Relaxed point defects in Tl2In2SiS6 (I4/mcm)

Each is one defect in a periodic cell, named by the atoms that it adds and removes. Nearby atoms may have rearranged, and its site needn't be the most stable one. Unless it was free, the lattice is the bulk crystal's, which may come from another functional.

In in place of one Tl atom (In13S36Si6Tl11, charge +2), relaxed in r2SCAN+rVV10:
66
Lattice="3.89 -3.89 9.4008 3.89 -3.89 -9.4008 15.5601 7.78 0" pbc="T T T"
In 11.669 0.007 -7.821
S 14.475 2.635 -6.067
S 8.878 -2.627 -6.04
S 4.916 -1.494 -6.019
S 12.869 -1.215 -6.03
S 10.48 1.225 -6.016
S 18.44 1.515 -6.04
In 3.895 -3.878 -5.893
Si 7.681 -3.756 -4.686
Si 11.678 0.001 -4.716
Si 15.674 3.767 -4.719
S 2.608 -1.335 -3.353
S 10.447 -1.187 -3.402
S 12.913 1.194 -3.408
S 20.741 1.322 -3.365
S 16.862 2.627 -3.372
S 6.508 -2.612 -3.329
Tl 11.658 3.91 -2.189
Tl 11.676 -3.897 -2.131
Tl 7.81 0.036 -1.856
Tl 15.531 -0.03 -1.877
Tl 3.896 -3.894 -1.723
In 7.773 -3.936 -1.618
In 3.872 -0.047 -1.611
In 11.671 0.016 -1.609
In 19.448 0.047 -1.639
In 15.588 3.932 -1.649
S 13.038 6.35 -0.181
S 10.293 -6.374 -0.124
S 6.385 -5.303 -0.061
S 16.971 5.304 -0.09
S 9.088 -2.637 0.028
S 16.933 -2.555 -0.013
S 13.013 -1.342 -0.022
S 10.328 1.342 0.001
S 6.409 2.556 -0.003
S 14.266 2.639 -0.006
S 5.14 -1.33 0.081
S 18.209 1.331 0.079
In 7.706 -3.996 1.542
In 19.584 -0.165 1.498
In 3.78 0.144 1.533
In 15.636 4.011 1.51
In 11.67 -0.016 1.587
Tl 11.619 3.796 1.721
Tl 3.904 -3.89 1.8
Tl 11.733 -3.81 1.75
Tl 7.775 -0.004 1.99
Tl 15.566 0.002 1.977
S 20.943 1.006 3.331
S 16.797 2.832 3.335
S 6.542 -2.826 3.373
S 10.442 -1.211 3.377
S 2.407 -0.991 3.369
S 12.878 1.2 3.374
Si 7.659 -4.029 4.728
Si 11.66 -0.004 4.681
Si 15.69 4.037 4.698
S 8.964 -2.843 5.917
S 4.974 -1.194 5.877
S 18.381 1.195 5.855
S 14.371 2.853 5.876
S 12.848 -1.229 5.992
S 10.48 1.218 6.004
Tl 3.89 -3.891 7.732
In 11.671 -0.005 7.804

In in place of one Tl atom (In13S36Si6Tl11, charge +1, atomic moments summing to 0.7 μB), loosely relaxed in r2SCAN+rVV10:
66
Lattice="3.89 -3.89 9.4008 3.89 -3.89 -9.4008 15.5601 7.78 0" pbc="T T T"
In 11.67 0.006 -7.886
S 8.89 -2.695 -6.08
S 5.024 -1.407 -6.061
S 12.871 -1.212 -6.092
S 10.477 1.217 -6.08
S 18.317 1.416 -6.052
S 14.451 2.7 -6.082
In 3.88 -3.881 -5.045
Si 11.677 0 -4.78
Si 7.71 -3.872 -4.741
Si 15.631 3.878 -4.746
S 10.454 -1.197 -3.469
S 12.903 1.197 -3.468
S 6.485 -2.72 -3.399
S 2.755 -1.33 -3.396
S 20.596 1.327 -3.395
S 16.867 2.726 -3.415
Tl 11.668 -3.887 -2.099
Tl 11.672 3.892 -2.109
Tl 15.528 -0.004 -1.951
Tl 7.823 0.007 -1.947
In 11.67 0.008 -1.673
In 7.749 -3.96 -1.636
In 3.957 -0.015 -1.629
In 19.383 0.024 -1.631
In 15.599 3.957 -1.64
Tl 19.449 3.888 -1.41
S 13.021 6.384 -0.174
S 10.331 -6.387 -0.15
S 6.388 -5.316 -0.056
S 16.921 -2.548 -0.076
S 13.007 -1.345 -0.086
S 10.34 1.344 -0.065
S 6.429 2.546 -0.072
S 16.952 5.321 -0.061
S 9.079 -2.632 -0.023
S 14.268 2.634 -0.026
S 5.181 -1.334 0.062
S 18.164 1.329 0.079
In 7.745 -4.025 1.537
In 19.638 -0.069 1.523
In 3.718 0.05 1.528
In 11.678 -0.01 1.525
In 15.589 4.04 1.534
Tl 11.703 -3.868 1.791
Tl 11.649 3.861 1.783
Tl 7.743 -0.021 1.9
Tl 15.601 0.019 1.895
Tl 3.898 -3.889 2.196
S 10.455 -1.206 3.318
S 20.858 1.122 3.349
S 12.883 1.209 3.316
S 6.625 -2.776 3.372
S 2.483 -1.115 3.357
S 16.718 2.786 3.355
Si 11.671 0.001 4.621
Si 7.805 -3.992 4.678
Si 15.545 3.997 4.675
S 9.041 -2.77 5.927
S 5.023 -1.224 5.906
S 12.866 -1.22 5.929
S 10.483 1.216 5.943
S 18.32 1.224 5.91
S 14.311 2.769 5.921
In 11.678 -0.007 7.739
Tl 3.898 -3.885 7.774
